Relaxed structures: Im-3m Li(100) on Im-3m W(100)

4 cells of Li(100) on 5 of W(100), with [010] along [02-1]; the film is strained by +1.7% and +1.7% in the plane and −2.4% along its normal. The learned potential PET-MAD placed the film on the substrate, for up to three pairs of terminations. DFT then relaxed up to 6 Å on each side of the interface, with the rest of the substrate held and the rest of the film rigid, and the same atoms of each slab alone.

The interface (Li28W40), relaxed in r2SCAN+rVV10:
68
Lattice="3.1589 6.3177 0 -6.3177 3.1589 0 0 0 35.84" pbc="T T F"
W -1.573 1.579 6.931
W -4.732 4.738 6.931
W -1.573 4.738 6.931
W 1.586 4.738 6.931
W -1.573 7.897 6.931
W -6.315 3.159 8.326
W -3.156 3.159 8.326
W 0.002 3.159 8.326
W -3.156 6.318 8.326
W 0.002 6.318 8.326
W -1.579 1.58 9.976
W -4.738 4.738 9.976
W -1.579 4.738 9.976
W 1.58 4.738 9.976
W -1.579 7.897 9.976
W 0 0 11.52
W -3.159 3.159 11.52
W 0 3.159 11.52
W -3.159 6.318 11.52
W 0 6.318 11.52
W -1.577 1.582 13.117
W -4.738 4.741 13.122
W -1.586 4.731 13.122
W 1.583 4.747 13.121
W -1.582 7.894 13.123
W 0.004 0.008 14.675
W -3.161 3.148 14.692
W 0.004 3.169 14.707
W -3.16 6.313 14.671
W -0.007 6.316 14.705
W -1.566 1.574 16.281
W -4.733 4.728 16.329
W -1.626 4.74 16.289
W 1.624 4.741 16.278
W -1.593 7.9 16.329
W -3.192 6.307 17.744
W -0.039 0.059 17.751
W -3.094 3.008 17.78
W -0.002 3.4 17.832
W 0.015 6.156 17.836
Li -4.714 4.703 19.283
Li -1.51 1.554 19.413
Li -1.664 7.873 19.355
Li -1.747 4.759 19.507
Li 1.751 4.779 19.587
Li -0.076 6.408 20.776
Li 0.092 2.965 20.879
Li -3.245 3.266 21.087
Li -6.065 3.081 21.582
Li -3.296 6.293 21.782
Li -1.954 1.525 22.716
Li -0.66 4.694 22.74
Li 0.262 2.326 24.226
Li -2.897 3.905 24.226
Li 1.842 5.484 24.226
Li -1.317 7.064 24.226
Li -2.107 1.537 25.873
Li -5.266 3.117 25.873
Li -0.528 4.696 25.873
Li -3.687 6.276 25.873
Li 0.263 2.331 27.494
Li -2.895 3.91 27.494
Li 1.843 5.49 27.494
Li -1.316 7.069 27.494
Li -2.107 1.541 29.298
Li -5.266 3.12 29.298
Li -0.527 4.7 29.298
Li -3.686 6.279 29.298

The strained slab of Im-3m Li(100) alone (Li28), relaxed in r2SCAN+rVV10:
28
Lattice="3.1589 6.3177 0 -6.3177 3.1589 0 0 0 24" pbc="T T F"
Li -2.068 1.526 6.407
Li -5.227 3.106 6.407
Li -0.488 4.685 6.407
Li -3.647 6.265 6.407
Li 0.301 2.315 8.303
Li -2.858 3.895 8.303
Li 1.881 5.474 8.303
Li -1.278 7.053 8.303
Li -2.068 1.525 10.091
Li -5.227 3.104 10.091
Li -0.488 4.684 10.091
Li -3.647 6.263 10.091
Li 0.302 2.313 12.002
Li -2.857 3.893 12.002
Li 1.881 5.472 12.002
Li -1.278 7.051 12.002
Li -2.068 1.525 13.649
Li -5.227 3.104 13.649
Li -0.489 4.684 13.649
Li -3.647 6.263 13.649
Li 0.303 2.318 15.27
Li -2.856 3.898 15.27
Li 1.882 5.477 15.27
Li -1.277 7.057 15.27
Li -2.067 1.528 17.074
Li -5.226 3.108 17.074
Li -0.488 4.687 17.074
Li -3.647 6.267 17.074
